Relaxed structures from a DFT study of CoCp2 adsorbed on 4H-SiC(0001), with one OH on each top Si atom

They can include metastable forms and reference structures, such as a clean host or a free molecule. Learned potentials proposed many of the starting structures, and made any amorphous part.

A slab (C58CoH34O12Si48, net moment 1 μB), relaxed in r2SCAN+rVV10 with the first 36 atoms held:
153
Lattice="10.6518 0 0 -5.3259 9.2248 0 0 0 32" pbc="T T F"
H 0 0 5
H 5.326 0 5
H 2.663 1.538 5
H 7.989 1.538 5
H 0 3.075 5
H 5.326 3.075 5
H -2.663 4.613 5
H 2.663 4.613 5
H 0 6.15 5
H 5.326 6.15 5
H -2.663 7.688 5
H 2.663 7.688 5
C 0 0 6.098
C 5.326 0 6.098
C 2.663 1.537 6.098
C 7.989 1.537 6.098
C 0 3.075 6.098
C 5.326 3.075 6.098
C -2.663 4.612 6.098
C 2.663 4.612 6.098
C 0 6.15 6.098
C 5.326 6.15 6.098
C -2.663 7.687 6.098
C 2.663 7.687 6.098
Si 3.551 0 6.729
Si 8.877 0 6.729
Si 0.888 1.537 6.729
Si 6.213 1.537 6.729
Si -1.775 3.075 6.729
Si 3.551 3.075 6.729
Si 0.888 4.612 6.729
Si 6.213 4.612 6.729
Si -1.775 6.15 6.729
Si 3.551 6.15 6.729
Si -4.438 7.687 6.729
Si 0.888 7.687 6.729
C 3.551 0.001 8.617
C 8.876 0.001 8.617
C 0.888 1.536 8.617
C 6.213 1.536 8.617
C -1.775 3.076 8.617
C 3.551 3.076 8.617
C 0.888 4.611 8.617
C 6.214 4.611 8.617
C -1.775 6.151 8.617
C 3.551 6.151 8.617
C -4.438 7.686 8.617
C 0.888 7.686 8.617
Si 2.663 1.539 9.245
Si 7.989 1.539 9.246
Si 0 3.073 9.246
Si 5.326 3.073 9.247
Si -2.663 4.614 9.247
Si 2.663 4.614 9.246
Si 0 6.148 9.246
Si 5.326 6.148 9.246
Si -2.663 7.689 9.246
Si 2.663 7.689 9.246
Si 0 9.223 9.246
Si 5.326 9.223 9.245
C 2.663 1.542 11.128
C 7.989 1.542 11.13
C 0 3.07 11.129
C 5.327 3.07 11.13
C -2.663 4.617 11.131
C 2.663 4.617 11.129
C 0 6.145 11.129
C 5.326 6.146 11.129
C -2.662 7.692 11.129
C 2.663 7.692 11.13
C 0.001 9.22 11.129
C 5.326 9.22 11.128
Si 1.775 0.007 11.762
Si 7.101 0.006 11.765
Si 4.438 1.531 11.763
Si 9.764 1.531 11.763
Si 1.775 3.082 11.764
Si 7.101 3.081 11.768
Si -0.887 4.606 11.764
Si 4.438 4.606 11.763
Si -3.551 6.157 11.764
Si 1.775 6.156 11.765
Si -0.887 7.68 11.763
Si 4.438 7.681 11.764
C 1.78 0.018 13.652
C 7.106 0.017 13.657
C 4.443 1.52 13.654
C 9.769 1.52 13.653
C 1.78 3.092 13.656
C 7.106 3.092 13.664
C -0.882 4.594 13.655
C 4.443 4.595 13.654
C -3.546 6.169 13.657
C 1.78 6.167 13.657
C -0.881 7.669 13.655
C 4.443 7.67 13.656
Si 2.675 1.557 14.262
Si 8.002 1.555 14.267
Si 0.011 3.053 14.264
Si 5.335 3.055 14.265
Si -2.65 4.636 14.266
Si 2.675 4.632 14.265
Si 0.011 6.129 14.266
Si 5.336 6.13 14.264
Si -2.651 7.711 14.26
Si 2.675 7.707 14.267
Si -5.314 9.205 14.263
Si 0.012 9.205 14.264
O 2.783 1.626 15.912
O 8.14 1.613 15.914
O 0.104 2.964 15.914
O 5.415 2.977 15.914
O -2.528 4.724 15.912
O 2.777 4.706 15.914
O 0.104 6.041 15.916
O 5.43 6.049 15.913
O -2.546 7.799 15.907
O 2.776 7.777 15.916
O -5.201 9.134 15.912
O 0.121 9.134 15.912
H 1.987 1.985 16.333
H -0.665 2.514 16.302
H 4.616 2.593 16.309
H 1.985 5.085 16.325
H -0.688 5.637 16.307
H 4.634 5.666 16.317
H 1.981 8.148 16.33
H -3.315 8.219 16.323
H -0.687 8.798 16.331
H 4.654 8.781 16.337
H 7.349 1.923 16.378
H 7.353 5.113 16.353
H 6.606 3.533 17.901
H 6.416 6.877 17.951
H -1.36 3.76 18.061
H -1.554 7.056 18.168
C 7.188 3.527 18.811
C -2.029 3.648 18.901
C -3.68 6.927 18.876
C -2.243 7.005 18.997
Co -2.917 5.249 19.861
C 6.678 3.442 20.12
C 6.431 6.879 20.174
C -1.657 3.589 20.263
H 5.639 3.379 20.401
H 5.388 6.784 20.431
C -1.909 7.046 20.369
H -0.656 3.668 20.658
H -0.915 7.089 20.786
C 7.789 3.557 21.022
C -3.122 6.875 21.097
H 7.723 3.558 22.099
H -3.208 6.811 22.172

A slab (C58CoH34O12Si48, net moment 1 μB), relaxed in r2SCAN+rVV10 with the first 36 atoms held:
153
Lattice="10.6518 0 0 -5.3259 9.2248 0 0 0 32" pbc="T T F"
H 0 0 5
H 5.326 0 5
H 2.663 1.538 5
H 7.989 1.538 5
H 0 3.075 5
H 5.326 3.075 5
H -2.663 4.613 5
H 2.663 4.613 5
H 0 6.15 5
H 5.326 6.15 5
H -2.663 7.688 5
H 2.663 7.688 5
C 0 0 6.098
C 5.326 0 6.098
C 2.663 1.537 6.098
C 7.989 1.537 6.098
C 0 3.075 6.098
C 5.326 3.075 6.098
C -2.663 4.612 6.098
C 2.663 4.612 6.098
C 0 6.15 6.098
C 5.326 6.15 6.098
C -2.663 7.687 6.098
C 2.663 7.687 6.098
Si 3.551 0 6.729
Si 8.877 0 6.729
Si 0.888 1.537 6.729
Si 6.213 1.537 6.729
Si -1.775 3.075 6.729
Si 3.551 3.075 6.729
Si 0.888 4.612 6.729
Si 6.213 4.612 6.729
Si -1.775 6.15 6.729
Si 3.551 6.15 6.729
Si -4.438 7.687 6.729
Si 0.888 7.687 6.729
C 3.551 0.001 8.617
C 8.877 0.001 8.617
C 0.888 1.536 8.617
C 6.214 1.536 8.617
C -1.775 3.076 8.617
C 3.551 3.076 8.617
C 0.888 4.611 8.617
C 6.213 4.611 8.617
C -1.775 6.151 8.617
C 3.551 6.151 8.617
C -4.438 7.686 8.617
C 0.888 7.686 8.617
Si 2.664 1.539 9.247
Si 7.989 1.539 9.245
Si 0 3.073 9.245
Si 5.326 3.073 9.247
Si -2.663 4.614 9.245
Si 2.663 4.614 9.246
Si 0 6.148 9.246
Si 5.326 6.148 9.246
Si -2.663 7.689 9.246
Si 2.663 7.689 9.246
Si -5.325 9.223 9.246
Si 0 9.223 9.247
C 2.664 1.542 11.13
C 7.99 1.542 11.128
C 0 3.07 11.128
C 5.326 3.07 11.13
C -2.663 4.617 11.128
C 2.664 4.617 11.129
C 0.001 6.145 11.129
C 5.326 6.145 11.13
C -2.663 7.692 11.129
C 2.664 7.692 11.129
C 0 9.22 11.131
C 5.326 9.22 11.129
Si 1.775 0.006 11.764
Si 7.102 0.007 11.763
Si 4.439 1.531 11.767
Si 9.765 1.531 11.763
Si 1.776 3.082 11.763
Si 7.102 3.082 11.762
Si -0.888 4.605 11.762
Si 4.439 4.606 11.764
Si -3.55 6.156 11.764
Si 1.776 6.157 11.763
Si -0.888 7.68 11.764
Si 4.438 7.681 11.764
C 1.78 0.017 13.654
C 7.108 0.018 13.654
C 4.444 1.52 13.664
C 9.77 1.52 13.655
C 1.78 3.093 13.654
C 7.107 3.093 13.652
C -0.883 4.594 13.652
C 4.444 4.595 13.657
C -3.546 6.167 13.657
C 1.782 6.168 13.655
C -0.883 7.669 13.657
C 4.444 7.67 13.657
Si 2.672 1.557 14.266
Si 8.001 1.56 14.263
Si 0.012 3.055 14.262
Si 5.34 3.057 14.266
Si -2.651 4.632 14.263
Si 2.676 4.632 14.264
Si 0.012 6.127 14.261
Si 5.338 6.131 14.267
Si -2.652 7.707 14.264
Si 2.675 7.708 14.265
Si -5.314 9.205 14.264
Si 0.014 9.202 14.265
O 2.755 1.635 15.914
O 8.092 1.65 15.913
O 0.119 2.985 15.912
O 5.477 2.999 15.913
O -2.539 4.703 15.911
O 2.786 4.704 15.913
O 0.118 6.039 15.907
O 5.438 6.061 15.915
O -2.558 7.789 15.914
O 2.769 7.796 15.916
O -5.212 9.131 15.914
O 0.138 9.114 15.91
H 1.955 2.016 16.312
H 7.323 2.101 16.298
H -0.678 2.624 16.33
H 1.979 5.039 16.333
H 7.316 5.055 16.336
H -0.652 5.622 16.324
H 4.643 5.691 16.329
H -3.353 8.175 16.317
H 1.978 8.203 16.307
H 4.646 8.752 16.324
H 4.686 2.691 16.378
H -0.631 8.725 16.354
H 3.986 1.111 17.91
H 6.674 0.882 18.035
H -1.525 6.971 17.982
H 1.163 6.836 18.145
C 4.582 1.125 18.81
C 6.016 0.995 18.882
C -0.949 6.932 18.895
C 0.489 6.88 18.987
Co -0.17 8.627 19.861
C 4.095 1.197 20.127
C 6.412 1.074 20.242
C -1.457 7.001 20.204
H 3.059 1.255 20.424
C 0.856 6.836 20.356
H -2.495 7.093 20.484
H 7.419 1.003 20.619
H 1.859 6.798 20.748
C 5.222 1.107 21.016
C -0.338 7 21.108
H 5.169 1.112 22.095
H -0.404 7.064 22.184

A slab (C58CoH34O12Si48, net moment 1 μB), relaxed in r2SCAN+rVV10 with the first 36 atoms held:
153
Lattice="10.6518 0 0 -5.3259 9.2248 0 0 0 32" pbc="T T F"
H 0 0 5
H 5.326 0 5
H 2.663 1.538 5
H 7.989 1.538 5
H 0 3.075 5
H 5.326 3.075 5
H -2.663 4.613 5
H 2.663 4.613 5
H 0 6.15 5
H 5.326 6.15 5
H -2.663 7.688 5
H 2.663 7.688 5
C 0 0 6.098
C 5.326 0 6.098
C 2.663 1.537 6.098
C 7.989 1.537 6.098
C 0 3.075 6.098
C 5.326 3.075 6.098
C -2.663 4.612 6.098
C 2.663 4.612 6.098
C 0 6.15 6.098
C 5.326 6.15 6.098
C -2.663 7.687 6.098
C 2.663 7.687 6.098
Si 3.551 0 6.729
Si 8.877 0 6.729
Si 0.888 1.537 6.729
Si 6.213 1.537 6.729
Si -1.775 3.075 6.729
Si 3.551 3.075 6.729
Si 0.888 4.612 6.729
Si 6.213 4.612 6.729
Si -1.775 6.15 6.729
Si 3.551 6.15 6.729
Si -4.438 7.687 6.729
Si 0.888 7.687 6.729
C 3.551 0.001 8.617
C 8.877 0.001 8.617
C 0.888 1.536 8.617
C 6.214 1.536 8.617
C -1.775 3.076 8.617
C 3.551 3.076 8.617
C 0.888 4.611 8.617
C 6.214 4.611 8.617
C -1.775 6.151 8.617
C 3.551 6.151 8.617
C -4.438 7.686 8.617
C 0.888 7.686 8.617
Si 2.663 1.539 9.245
Si 7.989 1.539 9.246
Si 0 3.073 9.245
Si 5.326 3.073 9.246
Si -2.663 4.614 9.246
Si 2.663 4.614 9.246
Si 0 6.148 9.246
Si 5.326 6.148 9.246
Si -2.663 7.689 9.245
Si 2.663 7.689 9.247
Si -5.326 9.223 9.246
Si 0 9.223 9.246
C 2.663 1.542 11.128
C 7.989 1.542 11.13
C 0 3.07 11.128
C 5.326 3.07 11.13
C -2.663 4.617 11.13
C 2.663 4.617 11.129
C 0 6.145 11.129
C 5.326 6.145 11.13
C -2.663 7.691 11.128
C 2.663 7.692 11.13
C 0.001 9.22 11.13
C 5.326 9.22 11.128
Si 1.775 0.006 11.761
Si 7.102 0.007 11.766
Si 4.439 1.531 11.763
Si 9.765 1.531 11.763
Si 1.776 3.082 11.762
Si 7.102 3.081 11.764
Si -0.887 4.606 11.764
Si 4.438 4.606 11.764
Si -3.55 6.156 11.763
Si 1.776 6.157 11.764
Si -0.888 7.68 11.764
Si 4.439 7.681 11.764
C 1.781 0.016 13.652
C 7.107 0.019 13.66
C 4.443 1.519 13.655
C 9.771 1.52 13.654
C 1.781 3.093 13.652
C 7.107 3.092 13.657
C -0.882 4.594 13.656
C 4.444 4.595 13.658
C -3.545 6.167 13.655
C 1.781 6.168 13.655
C -0.882 7.669 13.656
C 4.444 7.67 13.657
Si 2.673 1.557 14.258
Si 8.004 1.56 14.267
Si 0.013 3.054 14.265
Si 5.337 3.053 14.264
Si -2.651 4.633 14.264
Si 2.674 4.632 14.263
Si 0.012 6.129 14.265
Si 5.339 6.13 14.265
Si -2.651 7.707 14.263
Si 2.676 7.707 14.267
Si -5.312 9.206 14.264
Si 0.011 9.204 14.263
O 2.769 1.633 15.905
O 8.129 1.639 15.913
O 0.127 2.982 15.913
O 5.445 2.976 15.911
O -2.553 4.715 15.914
O 2.769 4.716 15.913
O 0.117 6.054 15.914
O 5.448 6.053 15.915
O -2.557 7.785 15.914
O 2.784 7.781 15.915
O -5.198 9.132 15.912
O 0.1 9.12 15.914
H 1.965 1.988 16.318
H 7.368 2.052 16.348
H -0.662 2.61 16.337
H 4.667 2.593 16.347
H 1.966 5.091 16.313
H 7.318 5.131 16.312
H -0.671 5.668 16.328
H 4.647 5.699 16.332
H -3.364 8.148 16.314
H 1.984 8.136 16.333
H -0.697 8.733 16.312
H 4.652 8.789 16.337
H 6.22 0.919 17.923
H 3.035 3.429 17.983
H 6.435 3.6 18.116
H 2.964 0.747 18.265
C 6.329 1.478 18.842
C 3.022 2.893 18.921
C 6.46 2.908 18.942
C 2.991 1.458 19.076
Co 4.731 2.192 19.911
C 6.413 0.92 20.149
C 3.079 3.461 20.206
C 6.507 3.232 20.308
H 3.155 4.511 20.439
H 1.023 9.098 20.401
C 2.961 1.154 20.458
H 6.55 4.225 20.73
H 2.947 0.168 20.896
C 6.438 2.004 21.058
C 3.107 2.384 21.157
H 6.44 1.929 22.135
H 3.174 2.498 22.229

A slab (C58CoH34O12Si48, net moment 1 μB), relaxed in r2SCAN+rVV10 with the first 36 atoms held:
153
Lattice="10.6518 0 0 -5.3259 9.2248 0 0 0 32" pbc="T T F"
H 0 0 5
H 5.326 0 5
H 2.663 1.538 5
H 7.989 1.538 5
H 0 3.075 5
H 5.326 3.075 5
H -2.663 4.613 5
H 2.663 4.613 5
H 0 6.15 5
H 5.326 6.15 5
H -2.663 7.688 5
H 2.663 7.688 5
C 0 0 6.098
C 5.326 0 6.098
C 2.663 1.537 6.098
C 7.989 1.537 6.098
C 0 3.075 6.098
C 5.326 3.075 6.098
C -2.663 4.612 6.098
C 2.663 4.612 6.098
C 0 6.15 6.098
C 5.326 6.15 6.098
C -2.663 7.687 6.098
C 2.663 7.687 6.098
Si 3.551 0 6.729
Si 8.877 0 6.729
Si 0.888 1.537 6.729
Si 6.213 1.537 6.729
Si -1.775 3.075 6.729
Si 3.551 3.075 6.729
Si 0.888 4.612 6.729
Si 6.213 4.612 6.729
Si -1.775 6.15 6.729
Si 3.551 6.15 6.729
Si -4.438 7.687 6.729
Si 0.888 7.687 6.729
C 3.551 0.001 8.617
C 8.877 0.001 8.617
C 0.888 1.536 8.617
C 6.214 1.536 8.617
C -1.775 3.076 8.617
C 3.551 3.076 8.617
C 0.888 4.611 8.617
C 6.214 4.611 8.617
C -1.775 6.151 8.617
C 3.551 6.151 8.617
C -4.438 7.686 8.617
C 0.888 7.686 8.617
Si 2.663 1.539 9.246
Si 7.989 1.539 9.245
Si 0 3.073 9.246
Si 5.326 3.074 9.245
Si -2.663 4.614 9.246
Si 2.663 4.614 9.246
Si 0 6.148 9.246
Si 5.326 6.148 9.246
Si -2.663 7.689 9.246
Si 2.663 7.689 9.245
Si -5.325 9.223 9.246
Si 0 9.223 9.245
C 2.664 1.542 11.13
C 7.989 1.542 11.128
C 0.001 3.07 11.13
C 5.327 3.071 11.128
C -2.662 4.618 11.129
C 2.664 4.617 11.129
C 0 6.145 11.13
C 5.326 6.145 11.129
C -2.662 7.693 11.13
C 2.664 7.692 11.128
C 0.001 9.22 11.128
C 5.327 9.22 11.13
Si 1.776 0.007 11.765
Si 7.102 0.006 11.762
Si 4.44 1.531 11.763
Si 9.765 1.531 11.763
Si 1.776 3.082 11.764
Si 7.102 3.082 11.762
Si -0.887 4.606 11.764
Si 4.439 4.606 11.764
Si -3.55 6.157 11.763
Si 1.776 6.156 11.763
Si -0.887 7.681 11.764
Si 4.439 7.681 11.763
C 1.782 0.018 13.659
C 7.107 0.017 13.652
C 4.446 1.52 13.652
C 9.77 1.52 13.655
C 1.781 3.092 13.656
C 7.107 3.093 13.653
C -0.881 4.595 13.657
C 4.444 4.595 13.656
C -3.545 6.168 13.654
C 1.781 6.168 13.655
C -0.881 7.67 13.657
C 4.444 7.669 13.656
Si 2.679 1.56 14.265
Si 8 1.558 14.26
Si 0.012 3.053 14.265
Si 5.34 3.054 14.265
Si -2.651 4.633 14.262
Si 2.675 4.633 14.264
Si 0.013 6.13 14.265
Si 5.338 6.129 14.264
Si -2.65 7.707 14.266
Si 2.675 7.708 14.262
Si -5.314 9.205 14.263
Si 0.014 9.206 14.263
O 2.809 1.637 15.91
O 8.097 1.631 15.907
O 0.126 2.978 15.911
O 5.452 2.983 15.912
O -2.555 4.718 15.912
O 2.772 4.718 15.914
O 0.123 6.054 15.915
O 5.444 6.054 15.913
O -2.544 7.78 15.915
O 2.769 7.787 15.914
O -5.225 9.12 15.914
O 0.128 9.133 15.912
H 7.297 1.99 16.324
H 4.664 2.611 16.338
H 1.989 5.136 16.308
H 7.292 5.085 16.313
H -0.677 5.698 16.331
H 4.656 5.667 16.326
H -3.346 8.133 16.33
H 1.964 8.156 16.312
H 4.626 8.741 16.311
H -0.676 8.794 16.336
H 2.046 2.041 16.351
H -0.646 2.596 16.358
H 0.945 0.882 17.942
H 8.432 3.473 17.941
H 1.238 3.555 18.079
H 8.311 0.81 18.324
C 1.074 1.469 18.84
C 1.239 2.868 18.911
C 8.413 2.961 18.891
C 8.366 1.561 19.097
Co -0.515 2.253 19.916
C 1.076 0.948 20.186
C 8.574 3.561 20.174
C 1.258 3.22 20.298
H -1.96 4.618 20.363
C 8.375 1.307 20.516
H -4.356 9.133 20.453
H 1.332 4.225 20.687
H 8.337 0.333 20.978
C 1.248 2.025 21.079
C 8.474 2.542 21.18
H 1.265 1.969 22.156
H 8.538 2.695 22.246

A slab (C58CoH34O12Si48, net moment 1 μB), relaxed in r2SCAN+rVV10 with the first 36 atoms held:
153
Lattice="10.6518 0 0 -5.3259 9.2248 0 0 0 32" pbc="T T F"
H 0 0 5
H 5.326 0 5
H 2.663 1.538 5
H 7.989 1.538 5
H 0 3.075 5
H 5.326 3.075 5
H -2.663 4.613 5
H 2.663 4.613 5
H 0 6.15 5
H 5.326 6.15 5
H -2.663 7.688 5
H 2.663 7.688 5
C 0 0 6.098
C 5.326 0 6.098
C 2.663 1.537 6.098
C 7.989 1.537 6.098
C 0 3.075 6.098
C 5.326 3.075 6.098
C -2.663 4.612 6.098
C 2.663 4.612 6.098
C 0 6.15 6.098
C 5.326 6.15 6.098
C -2.663 7.687 6.098
C 2.663 7.687 6.098
Si 3.551 0 6.729
Si 8.877 0 6.729
Si 0.888 1.537 6.729
Si 6.213 1.537 6.729
Si -1.775 3.075 6.729
Si 3.551 3.075 6.729
Si 0.888 4.612 6.729
Si 6.213 4.612 6.729
Si -1.775 6.15 6.729
Si 3.551 6.15 6.729
Si -4.438 7.687 6.729
Si 0.888 7.687 6.729
C 3.551 0.001 8.617
C 8.877 0.001 8.617
C 0.888 1.536 8.617
C 6.214 1.536 8.617
C -1.775 3.076 8.617
C 3.551 3.076 8.617
C 0.888 4.611 8.617
C 6.213 4.611 8.617
C -1.775 6.151 8.617
C 3.551 6.151 8.617
C -4.438 7.686 8.617
C 0.888 7.686 8.617
Si 2.663 1.539 9.246
Si 7.989 1.539 9.246
Si 0 3.073 9.245
Si 5.326 3.073 9.246
Si -2.663 4.614 9.247
Si 2.663 4.614 9.246
Si 0 6.148 9.246
Si 5.327 6.148 9.247
Si -2.663 7.689 9.247
Si 2.663 7.689 9.246
Si -5.326 9.223 9.246
Si 0 9.223 9.246
C 2.663 1.542 11.13
C 7.989 1.542 11.13
C 0 3.07 11.128
C 5.326 3.07 11.129
C -2.663 4.617 11.13
C 2.663 4.617 11.128
C 0.001 6.145 11.128
C 5.327 6.145 11.131
C -2.663 7.692 11.131
C 2.663 7.692 11.129
C 0.001 9.22 11.129
C 5.326 9.22 11.13
Si 1.775 0.007 11.765
Si 7.101 0.006 11.764
Si 4.439 1.53 11.764
Si 9.764 1.531 11.764
Si 1.775 3.082 11.762
Si 7.101 3.081 11.765
Si -0.887 4.606 11.762
Si 4.438 4.606 11.764
Si -3.55 6.156 11.768
Si 1.775 6.157 11.763
Si -0.887 7.681 11.764
Si 4.438 7.681 11.764
C 1.78 0.019 13.658
C 7.106 0.017 13.657
C 4.445 1.52 13.655
C 9.769 1.521 13.657
C 1.78 3.093 13.652
C 7.107 3.092 13.657
C -0.882 4.595 13.652
C 4.443 4.595 13.655
C -3.545 6.167 13.665
C 1.781 6.167 13.655
C -0.882 7.669 13.654
C 4.443 7.67 13.654
Si 2.675 1.561 14.261
Si 8.001 1.556 14.267
Si 0.012 3.055 14.263
Si 5.338 3.055 14.264
Si -2.649 4.63 14.267
Si 2.674 4.632 14.263
Si 0.012 6.128 14.263
Si 5.335 6.13 14.266
Si -2.65 7.71 14.266
Si 2.675 7.707 14.264
Si -5.316 9.205 14.265
Si 0.012 9.204 14.265
O 2.784 1.648 15.907
O 8.1 1.626 15.916
O 0.125 2.985 15.911
O 5.447 2.983 15.913
O -2.508 4.687 15.913
O 2.781 4.702 15.912
O 0.103 6.038 15.914
O 5.416 6.053 15.915
O -2.52 7.795 15.912
O 2.776 7.78 15.914
O -5.224 9.124 15.914
O 0.104 9.116 15.916
H 7.305 1.997 16.329
H 2.015 2.063 16.329
H -0.673 2.633 16.337
H 4.64 2.643 16.331
H 1.983 5.061 16.33
H -0.668 5.59 16.298
H 4.616 5.672 16.312
H 1.982 8.159 16.324
H -0.687 8.707 16.305
H 4.633 8.739 16.316
H 7.356 4.995 16.384
H -3.288 8.174 16.366
H 6.643 6.542 17.906
H 1.117 0.739 17.974
H -1.325 6.808 18.047
H 3.804 0.844 18.145
C -3.409 6.534 18.803
C 1.699 0.78 18.882
C -1.995 6.695 18.885
C 3.12 0.802 18.979
Co -2.852 8.285 19.862
C 6.755 6.526 20.132
C 1.202 0.649 20.202
C -1.603 6.636 20.266
C 3.489 0.836 20.367
H 5.717 6.474 20.425
H 0.164 0.548 20.481
H -0.593 6.712 20.639
H 4.496 0.874 20.751
C -2.775 6.549 21.036
C 2.308 0.724 21.122
H -2.836 6.538 22.113
H 2.237 0.671 22.197
